Relaxed structures from a DFT study of these cases:
- a Si dangling bond (backed by two N and one O) with added NH2 near the interface of Si4O5N2 on Si(001)
- a Si dangling bond (backed by two N and one O) near the interface of Si4O5N2 on Si(001)

They can include metastable forms and reference structures, such as a clean host or a free molecule. Learned potentials proposed many of the starting structures, and made any amorphous part.

A periodic cell (H7N23O54Si154), relaxed in r2SCAN:
238
Lattice="11.5491 0 0 0 11.5491 0 -0.5436 -0.5228 28.8671" pbc="T T T"
O 10.922 7.295 0.168
O 3.31 11.326 0.331
O 0.402 11.351 0.301
Si 10.307 11.42 0.501
Si 9.303 3.843 0.566
O 5.15 6.025 0.592
Si 4.952 11.258 0.636
Si 2.196 3.557 0.653
Si 4.573 7.536 0.661
Si 5.194 3.282 0.827
Si 9.479 7.449 1.012
Si 2.273 7.586 1.016
Si 1.85 11.351 1.123
Si 9.565 1.79 1.81
O 5.558 8.07 1.845
Si 5.473 5.234 2.035
Si 1.794 5.524 2.021
Si 9.557 9.582 1.962
Si 5.489 1.46 2.141
Si 1.84 1.828 2.233
Si 9.385 5.513 2.228
Si 5.539 9.662 2.291
Si 1.821 9.421 2.378
Si 7.588 1.721 3.264
Si 11.355 1.859 3.411
Si 7.393 5.602 3.413
Si 11.407 5.556 3.428
Si 7.622 9.651 3.391
Si 3.651 5.559 3.503
Si 11.342 9.455 3.514
Si 3.698 1.724 3.632
Si 3.691 9.565 3.739
Si 7.499 3.649 4.733
Si 7.501 7.607 4.702
Si 7.585 -0.067 4.817
Si 11.357 7.497 4.811
Si 11.365 11.447 4.781
Si 3.701 3.687 4.914
Si 11.38 3.701 4.859
Si 3.7 7.511 4.872
Si 3.643 11.446 5.05
Si 9.409 7.53 6.135
Si 9.479 -0.108 6.19
Si 1.748 3.682 6.234
Si 5.646 3.671 6.214
Si 9.416 3.699 6.161
Si 1.737 7.532 6.184
Si 5.642 7.553 6.182
Si 1.669 11.433 6.249
Si 5.66 11.425 6.219
Si 9.42 5.627 7.539
Si 1.711 9.474 7.53
Si 5.619 9.48 7.548
Si 9.446 9.477 7.506
Si 1.727 1.779 7.606
Si 5.628 1.765 7.59
Si 9.456 1.792 7.567
Si 1.746 5.627 7.575
Si 5.65 5.625 7.551
Si 3.68 1.752 8.916
Si 7.538 1.758 8.939
Si 11.369 1.778 8.949
Si 3.698 5.631 8.913
Si 7.535 5.628 8.947
Si 11.356 5.63 8.922
Si 3.65 9.495 8.866
Si 7.54 9.489 8.906
Si 11.36 9.485 8.898
Si 3.661 7.596 10.249
Si -0.171 -0.16 10.303
Si 3.66 -0.168 10.279
Si 7.526 -0.16 10.315
Si -0.17 3.691 10.286
Si 3.684 3.674 10.257
Si 7.524 3.679 10.273
Si -0.171 7.587 10.266
Si 7.534 7.582 10.276
Si 9.444 3.636 11.607
Si 1.771 3.656 11.634
Si 5.597 3.682 11.623
Si 9.467 7.607 11.622
Si 5.584 7.66 11.603
Si 1.764 -0.169 11.682
Si 5.566 -0.158 11.656
Si 9.462 -0.153 11.673
Si 1.749 7.56 11.65
Si 9.497 5.607 12.823
Si 5.538 5.693 12.837
Si 5.562 1.758 13.015
Si 1.757 5.587 12.958
Si 1.743 1.753 13.061
Si 9.445 1.758 13.053
Si 1.802 9.465 13.074
Si 5.614 9.526 13.102
Si 9.455 9.499 13.064
Si 7.53 5.761 14.008
Si -0.21 5.438 14.248
Si 3.696 5.673 14.302
Si -0.188 1.703 14.446
Si 7.481 1.724 14.379
Si 3.673 1.813 14.437
Si -0.152 9.419 14.397
Si 3.711 9.464 14.518
Si 7.56 9.633 14.496
Si 7.335 3.861 15.277
Si -0.128 7.364 15.529
Si 7.548 7.543 15.531
Si 3.615 3.81 15.746
Si -0.198 -0.246 15.82
Si 3.728 -0.101 15.817
Si -0.262 3.613 15.835
Si 3.732 7.479 15.859
Si 7.613 -0.017 16.055
Si 9.069 3.863 16.745
Si 5.629 4.453 16.79
Si 9.479 7.089 16.772
Si 5.801 6.811 16.882
Si 1.686 6.883 16.925
Si 1.738 0.173 17.026
H 1.721 1.672 17.037
Si 1.705 4.373 17.066
Si 5.571 -0.041 17.314
N 9.288 5.432 17.41
Si 9.66 -0.054 17.491
O 8.306 2.758 17.771
O 1.374 7.847 18.229
O 5.354 10.117 18.223
O 6.053 3.96 18.335
N 5.641 1.351 18.426
O 6.402 7.077 18.381
N 9.759 7.642 18.413
O 10.235 1.104 18.538
O 9.41 10.234 18.488
Si 6.903 2.6 18.601
O 1.981 3.713 18.554
Si 9.7 6.012 18.945
Si 1.833 -0.049 19.362
Si 9.346 8.923 19.44
O 11.136 5.453 19.456
N 3.548 -0.098 19.619
O 3.411 8.664 19.583
Si 4.419 9.949 19.565
Si 1.794 8.379 19.689
Si 4.534 1.327 19.792
Si 7.104 7 19.844
Si 10.859 1.324 20.04
N 1.036 1.491 19.953
Si 1.917 3.041 20.034
O 7.414 2.295 20.098
N 8.489 5.915 20.122
N 7.773 8.612 20.06
N 1.172 9.992 20.055
H 4.886 6.813 20.524
N 3.477 2.526 20.577
O 1.354 7.104 20.684
O 7.55 -0.328 20.814
Si 0.438 5.704 20.82
N 5.808 6.503 20.789
O 10.352 9.029 20.769
O 5.39 9.719 20.834
O 10.597 0 20.924
O 10.141 2.51 20.891
O 1.319 4.298 20.977
Si 6.997 9.719 21.086
Si 7.05 1.166 21.229
Si -0.117 10.194 21.185
N 5.368 1.161 21.341
Si 9.004 5.649 21.73
H 5.826 6.206 21.745
N 10.74 5.873 22.033
H 2.903 0.521 22.094
Si 3.882 1.611 22.076
O 8.614 4.16 22.232
Si 9.246 2.676 22.259
O 7.998 1.644 22.45
O 8.074 6.696 22.558
O 7.299 9.284 22.634
O 0.535 10.367 22.673
Si 7.24 7.831 23.345
O 5.654 7.427 23.425
O 3.955 2.047 23.649
O 10.173 2.456 23.557
Si 10.955 6.168 23.721
H 1.217 4.699 23.756
O 10.8 7.753 24.073
Si 1.008 10.894 24.161
N 0.859 5.468 24.309
O 2.517 -0.065 24.371
H 7.087 4.364 24.369
O 3.234 8.104 24.355
O 9.641 5.543 24.463
O 0.057 0.564 24.619
Si 4.707 7.523 24.731
Si 3.585 1.041 24.918
Si 10.49 1.679 24.934
N 7.85 7.76 24.942
N 0.878 9.493 25.132
N 7.102 4.968 25.178
Si 8.386 6.092 25.333
Si 10.905 8.763 25.346
O 4.917 0.272 25.428
O 4.59 6.037 25.407
O 9.792 9.928 25.432
O 9.212 0.935 25.599
Si 2.195 8.513 25.555
N 5.384 8.631 25.85
O 11.011 2.797 25.968
Si 1.348 5.554 25.966
N 7.277 10.562 26.034
O 3.033 1.955 26.134
Si 7.067 8.841 26.057
Si 5.731 5.152 26.185
O 1.806 7.083 26.217
Si 8.905 11.03 26.244
O 2.475 4.472 26.393
Si 5.935 -0.073 26.662
O 10.878 7.921 26.722
O 2.957 9.388 26.67
N 5.097 3.677 26.8
Si 3.402 3.291 27.015
N 0.006 5.26 27.012
N 8.872 6.156 26.957
Si 4.452 9.116 27.193
O 6.497 1.308 27.303
Si -0.393 3.619 27.346
O 6.296 6.044 27.431
Si 10.462 6.516 27.431
O 7.465 8.389 27.572
O 9.235 11.025 27.835
Si 6.079 2.757 27.934
N 5.103 10.553 27.893
Si 7.631 6.8 27.963
O 0.722 2.832 28.198
O 4.374 7.9 28.235
O 9.886 3.59 28.311
O 7.429 3.456 28.485
H 1.216 7.308 28.526
N 3.19 2.988 28.73

A periodic cell (H7N23O54Si154), relaxed in r2SCAN:
238
Lattice="11.5491 0 0 0 11.5491 0 -0.5436 -0.5228 28.8671" pbc="T T T"
O 10.917 7.306 0.168
O 3.306 11.336 0.33
O 0.398 11.361 0.3
Si 10.303 11.43 0.5
Si 9.299 3.853 0.566
O 5.147 6.035 0.591
Si 4.948 11.267 0.635
Si 2.192 3.567 0.652
Si 4.57 7.545 0.66
Si 5.191 3.292 0.826
Si 9.474 7.459 1.012
Si 2.27 7.596 1.015
Si 1.847 11.361 1.123
Si 9.561 1.8 1.81
O 5.554 8.079 1.845
Si 5.47 5.244 2.035
Si 1.791 5.533 2.02
Si 9.553 9.592 1.961
Si 5.485 1.47 2.14
Si 1.836 1.837 2.232
Si 9.381 5.523 2.228
Si 5.536 9.672 2.29
Si 1.817 9.431 2.378
Si 7.584 1.731 3.263
Si 11.352 1.869 3.41
Si 7.39 5.612 3.413
Si 11.404 5.566 3.427
Si 7.618 9.661 3.39
Si 3.648 5.569 3.503
Si 11.338 9.464 3.513
Si 3.695 1.734 3.631
Si 3.688 9.574 3.738
Si 7.496 3.659 4.733
Si 7.498 7.617 4.702
Si 7.582 -0.057 4.817
Si 11.354 7.507 4.81
Si 11.362 11.457 4.78
Si 3.698 3.696 4.913
Si 11.377 3.711 4.858
Si 3.697 7.521 4.871
Si 3.64 11.456 5.049
Si 9.406 7.54 6.134
Si 1.666 -0.106 6.249
Si 9.476 -0.098 6.19
Si 1.745 3.692 6.233
Si 5.643 3.681 6.213
Si 9.413 3.709 6.161
Si 1.734 7.542 6.183
Si 5.639 7.563 6.181
Si 5.657 11.435 6.218
Si 9.417 5.637 7.538
Si 1.708 9.483 7.53
Si 5.616 9.49 7.548
Si 9.443 9.487 7.506
Si 1.724 1.789 7.605
Si 5.625 1.775 7.59
Si 9.454 1.802 7.567
Si 1.743 5.637 7.574
Si 5.647 5.634 7.55
Si 3.678 1.762 8.915
Si 7.536 1.768 8.939
Si 11.367 1.788 8.949
Si 3.695 5.641 8.912
Si 7.532 5.638 8.947
Si 11.353 5.64 8.922
Si 3.647 9.505 8.866
Si 7.537 9.499 8.906
Si 11.357 9.494 8.898
Si 3.658 7.606 10.248
Si -0.174 -0.15 10.303
Si 3.657 -0.158 10.278
Si 7.524 -0.15 10.315
Si -0.172 3.701 10.285
Si 3.681 3.684 10.256
Si 7.521 3.69 10.272
Si -0.173 7.597 10.265
Si 7.531 7.592 10.276
Si 9.442 3.647 11.607
Si 1.768 3.666 11.634
Si 5.594 3.692 11.622
Si 1.746 7.57 11.65
Si 9.464 7.617 11.621
Si 5.581 7.671 11.603
Si 1.761 -0.159 11.681
Si 5.563 -0.148 11.655
Si 9.459 -0.143 11.673
Si 9.494 5.617 12.822
Si 5.535 5.703 12.836
Si 5.56 1.768 13.014
Si 1.755 5.597 12.958
Si 1.741 1.763 13.06
Si 9.443 1.768 13.052
Si 1.799 9.475 13.073
Si 5.612 9.536 13.102
Si 9.452 9.509 13.063
Si 7.527 5.771 14.008
Si -0.213 5.448 14.247
Si 3.693 5.683 14.302
Si -0.19 1.713 14.446
Si 7.478 1.734 14.378
Si 3.67 1.823 14.436
Si -0.155 9.429 14.397
Si 3.708 9.474 14.518
Si 7.557 9.643 14.495
Si 7.332 3.871 15.276
Si -0.13 7.374 15.528
Si 7.545 7.553 15.53
Si 3.612 3.82 15.746
Si -0.201 -0.236 15.82
Si 3.725 -0.091 15.817
Si -0.265 3.623 15.834
Si 3.73 7.489 15.86
Si 7.611 -0.007 16.055
Si 9.066 3.873 16.745
Si 5.626 4.462 16.789
Si 9.476 7.099 16.771
Si 5.798 6.82 16.881
Si 1.683 6.893 16.925
Si 1.735 0.184 17.025
H 1.719 1.683 17.036
Si 1.702 4.384 17.065
Si 5.569 -0.03 17.313
N 9.286 5.442 17.409
Si 9.656 -0.045 17.49
O 8.303 2.769 17.771
O 1.369 7.858 18.229
O 5.351 10.127 18.222
O 6.05 3.97 18.334
N 5.638 1.361 18.425
O 6.399 7.083 18.38
N 9.756 7.652 18.413
O 10.231 1.114 18.537
O 9.407 10.244 18.487
Si 6.9 2.61 18.6
O 1.978 3.724 18.554
Si 9.698 6.022 18.944
Si 1.83 -0.039 19.361
Si 9.343 8.934 19.44
O 11.133 5.464 19.455
N 3.545 -0.087 19.618
O 3.407 8.675 19.58
Si 4.415 9.959 19.563
Si 1.79 8.39 19.689
Si 4.531 1.337 19.791
Si 7.101 7.009 19.843
Si 10.855 1.334 20.039
N 1.033 1.501 19.953
Si 1.914 3.051 20.033
O 7.41 2.305 20.097
N 8.487 5.925 20.121
N 7.77 8.622 20.059
N 1.168 10.003 20.055
H 4.884 6.815 20.506
N 3.474 2.537 20.577
O 1.351 7.115 20.684
O 7.547 -0.318 20.812
Si 0.435 5.715 20.82
N 5.803 6.513 20.786
O 10.349 9.039 20.769
O 5.386 9.73 20.833
O 10.594 0.011 20.923
O 10.137 2.521 20.89
O 1.316 4.309 20.977
Si 6.993 9.729 21.085
Si 7.047 1.176 21.228
Si -0.121 10.204 21.184
N 5.365 1.171 21.34
Si 9.001 5.658 21.729
H 5.813 6.233 21.747
N 10.737 5.884 22.032
H 2.898 0.532 22.093
Si 3.878 1.621 22.076
O 8.61 4.17 22.231
Si 9.242 2.686 22.258
O 7.995 1.654 22.449
O 8.068 6.706 22.554
O 7.295 9.294 22.633
O 0.531 10.378 22.673
Si 7.236 7.841 23.344
O 5.65 7.437 23.425
O 3.952 2.057 23.648
O 10.17 2.465 23.555
Si 10.951 6.178 23.72
H 1.212 4.71 23.755
O 10.797 7.764 24.073
Si 1.004 10.905 24.161
N 0.854 5.478 24.309
O 2.514 -0.055 24.371
H 7.081 4.379 24.364
O 3.231 8.114 24.354
O 9.636 5.553 24.461
O 0.055 0.575 24.62
Si 4.703 7.533 24.73
Si 3.582 1.051 24.917
Si 10.486 1.69 24.934
N 7.847 7.771 24.941
N 0.875 9.503 25.132
N 7.099 4.978 25.178
Si 8.382 6.102 25.332
Si 10.901 8.773 25.346
O 4.913 0.282 25.427
O 4.586 6.046 25.406
O 9.789 9.938 25.432
O 9.208 0.946 25.598
Si 2.192 8.523 25.555
N 5.381 8.641 25.849
O 11.004 2.808 25.968
Si 1.344 5.564 25.965
N 7.274 10.572 26.034
O 3.03 1.965 26.133
Si 7.064 8.851 26.056
Si 5.728 5.162 26.185
O 1.802 7.093 26.216
Si 8.902 11.04 26.243
O 2.471 4.482 26.392
Si 5.931 -0.063 26.661
O 10.874 7.931 26.722
O 2.954 9.398 26.669
N 5.094 3.687 26.8
Si 3.398 3.301 27.015
N 0.002 5.271 27.012
N 8.869 6.166 26.956
Si 4.449 9.126 27.192
O 6.493 1.318 27.302
Si -0.397 3.63 27.346
O 6.292 6.054 27.431
Si 10.459 6.526 27.431
O 7.462 8.399 27.571
O 9.232 11.037 27.834
Si 6.076 2.768 27.934
N 5.099 10.562 27.893
Si 7.628 6.81 27.963
O 0.719 2.842 28.197
O 4.37 7.908 28.234
O 9.884 3.601 28.313
O 7.427 3.466 28.483
H 1.213 7.318 28.525
N 3.186 2.997 28.729

A periodic cell (H7N23O54Si154), relaxed in HSE06:
238
Lattice="11.5491 0 0 0 11.5491 0 -0.5436 -0.5228 28.8671" pbc="T T T"
O 10.924 7.284 0.166
O 3.305 11.319 0.349
O 0.396 11.351 0.327
Si 10.305 11.418 0.523
Si 9.305 3.83 0.571
O 5.15 6.031 0.613
Si 4.944 11.253 0.643
Si 2.196 3.563 0.663
Si 4.574 7.539 0.685
Si 5.179 3.289 0.833
Si 9.485 7.444 1.008
Si 2.275 7.582 1.044
Si 1.847 11.35 1.14
Si 9.569 1.788 1.83
O 5.557 8.072 1.867
Si 1.801 5.52 2.044
Si 9.562 9.575 1.973
Si 5.483 1.463 2.143
Si 5.469 5.236 2.05
Si 1.845 1.83 2.243
Si 9.389 5.509 2.228
Si 5.538 9.664 2.304
Si 1.819 9.422 2.396
Si 7.586 1.72 3.268
Si 11.361 1.86 3.423
Si 7.398 5.598 3.42
Si 11.407 5.554 3.438
Si 7.624 9.648 3.398
Si 3.653 5.56 3.521
Si 11.341 9.452 3.529
Si 3.701 1.725 3.642
Si 3.692 9.566 3.752
Si 7.501 3.646 4.739
Si 7.503 7.604 4.707
Si 7.587 -0.067 4.822
Si 11.358 7.493 4.82
Si 11.367 11.448 4.789
Si 3.705 3.685 4.925
Si 11.382 3.701 4.869
Si 3.702 7.513 4.883
Si 3.645 11.448 5.06
Si 9.409 7.528 6.14
Si 9.481 -0.106 6.195
Si 1.751 3.682 6.241
Si 5.65 3.67 6.221
Si 9.417 3.698 6.167
Si 1.738 7.531 6.191
Si 5.646 7.553 6.188
Si 5.664 11.424 6.224
Si 1.67 11.433 6.256
Si 9.422 5.626 7.543
Si 1.712 9.474 7.534
Si 9.448 9.477 7.508
Si 1.729 1.779 7.61
Si 5.632 1.764 7.595
Si 9.458 1.791 7.571
Si 1.749 5.627 7.58
Si 5.653 5.625 7.555
Si 5.623 9.48 7.552
Si 3.683 1.751 8.917
Si 7.542 1.757 8.942
Si 3.701 5.632 8.916
Si 11.357 5.63 8.924
Si 3.652 9.496 8.867
Si 7.543 9.489 8.908
Si 11.361 9.486 8.899
Si 11.371 1.778 8.952
Si 7.537 5.629 8.95
Si 3.663 7.598 10.249
Si -0.169 -0.16 10.304
Si 3.662 -0.168 10.279
Si 7.53 -0.16 10.317
Si -0.167 3.692 10.285
Si 3.686 3.674 10.256
Si 7.527 3.679 10.272
Si -0.169 7.588 10.265
Si 7.537 7.583 10.277
Si 9.447 3.637 11.604
Si 1.773 3.658 11.631
Si 5.6 3.68 11.619
Si 1.75 7.562 11.648
Si 9.47 7.61 11.62
Si 5.586 7.663 11.6
Si 1.766 -0.169 11.681
Si 5.568 -0.159 11.655
Si 9.465 -0.152 11.673
Si 9.502 5.609 12.816
Si 5.54 5.692 12.826
Si 5.565 1.758 13.011
Si 9.448 1.76 13.049
Si 1.76 5.589 12.952
Si 1.745 1.755 13.056
Si 1.803 9.465 13.072
Si 5.617 9.526 13.1
Si 9.457 9.5 13.063
Si 7.532 5.763 13.994
Si -0.206 5.442 14.241
Si 3.701 5.672 14.291
Si -0.185 1.708 14.441
Si 7.484 1.724 14.372
Si 3.675 1.814 14.429
Si -0.151 9.421 14.396
Si 3.712 9.462 14.513
Si 7.562 9.635 14.493
Si 7.34 3.865 15.263
Si -0.125 7.364 15.527
Si 7.553 7.538 15.517
Si 3.618 3.812 15.733
Si -0.198 -0.239 15.812
Si 3.725 -0.099 15.807
Si -0.261 3.62 15.825
Si 3.742 7.473 15.846
Si 7.611 -0.013 16.05
Si 9.069 3.867 16.737
Si 5.633 4.453 16.772
Si 9.477 7.081 16.764
Si 5.811 6.808 16.872
Si 1.697 6.878 16.911
Si 1.737 0.191 17.012
H 1.719 1.691 17.003
Si 1.709 4.374 17.052
Si 5.563 -0.033 17.308
N 9.291 5.431 17.41
Si 9.658 -0.05 17.484
O 8.297 2.756 17.749
O 1.402 7.838 18.219
O 5.346 10.129 18.216
O 6.049 3.955 18.313
N 5.631 1.358 18.412
O 6.415 7.077 18.367
N 9.746 7.645 18.4
O 10.23 1.101 18.538
O 1.979 3.718 18.541
O 9.408 10.233 18.467
Si 6.898 2.598 18.583
Si 9.695 6.021 18.943
Si 1.833 -0.039 19.348
Si 9.345 8.93 19.427
O 11.129 5.471 19.459
N 3.545 -0.086 19.607
O 3.416 8.676 19.584
Si 4.417 9.963 19.559
Si 1.804 8.383 19.678
Si 4.529 1.337 19.781
Si 7.109 7.013 19.834
N 1.035 1.498 19.938
Si 10.861 1.321 20.035
Si 1.914 3.049 20.021
N 1.179 9.997 20.035
O 7.412 2.288 20.076
N 8.49 5.931 20.124
N 7.775 8.625 20.053
H 4.891 6.839 20.493
N 3.47 2.53 20.569
O 1.356 7.115 20.675
O 10.362 9.035 20.745
O 7.548 -0.323 20.829
Si 0.438 5.718 20.815
N 5.806 6.529 20.774
O 5.391 9.736 20.823
O 10.614 -0.003 20.916
O 10.143 2.493 20.901
O 1.317 4.31 20.961
Si 6.994 9.724 21.084
Si 7.044 1.175 21.216
Si -0.105 10.191 21.17
N 5.364 1.176 21.322
Si 9.009 5.659 21.729
H 5.811 6.239 21.731
N 10.744 5.891 22.032
H 2.905 0.518 22.082
Si 3.878 1.612 22.064
O 8.635 4.165 22.22
Si 9.243 2.675 22.261
O 7.979 1.666 22.438
O 8.066 6.694 22.557
O 7.285 9.275 22.628
O 0.547 10.355 22.66
Si 7.229 7.827 23.342
O 5.646 7.422 23.43
O 3.959 2.037 23.638
O 10.148 2.442 23.571
H 1.23 4.727 23.738
Si 10.95 6.175 23.722
O 10.794 7.755 24.087
Si 1.007 10.886 24.15
N 0.847 5.466 24.311
O 2.507 -0.055 24.363
H 7.089 4.363 24.377
O 3.236 8.09 24.364
O 9.632 5.551 24.453
O 0.041 0.544 24.6
Si 4.708 7.515 24.739
Si 3.586 1.04 24.91
Si 10.484 1.661 24.94
N 7.837 7.761 24.94
N 0.882 9.487 25.127
N 7.106 4.967 25.185
Si 8.382 6.099 25.328
O 4.907 0.259 25.428
O 4.601 6.032 25.416
Si 10.909 8.759 25.36
O 9.79 9.912 25.471
O 9.216 0.917 25.619
Si 2.194 8.499 25.559
N 5.378 8.625 25.861
O 11.02 2.768 25.978
Si 1.341 5.544 25.964
O 3.047 1.961 26.125
Si 7.06 8.838 26.062
N 7.272 10.558 26.051
Si 5.74 5.15 26.195
O 1.803 7.071 26.218
Si 8.902 11.019 26.27
O 2.471 4.466 26.388
Si 5.92 -0.081 26.666
O 10.898 7.91 26.73
O 2.952 9.367 26.677
N 5.099 3.68 26.811
N 8.878 6.166 26.948
Si 3.403 3.293 27.014
N -0.001 5.246 27.006
Si 4.446 9.106 27.205
O 6.467 1.302 27.308
Si -0.401 3.606 27.347
O 6.308 6.034 27.442
Si 10.467 6.509 27.43
O 7.462 8.383 27.572
Si 6.068 2.751 27.945
N 5.09 10.546 27.9
O 9.226 11.021 27.862
Si 7.641 6.799 27.959
O 0.706 2.84 28.225
O 9.866 3.575 28.295
O 4.369 7.904 28.261
O 7.418 3.426 28.514
H 1.222 7.287 28.55
N 3.182 2.994 28.728
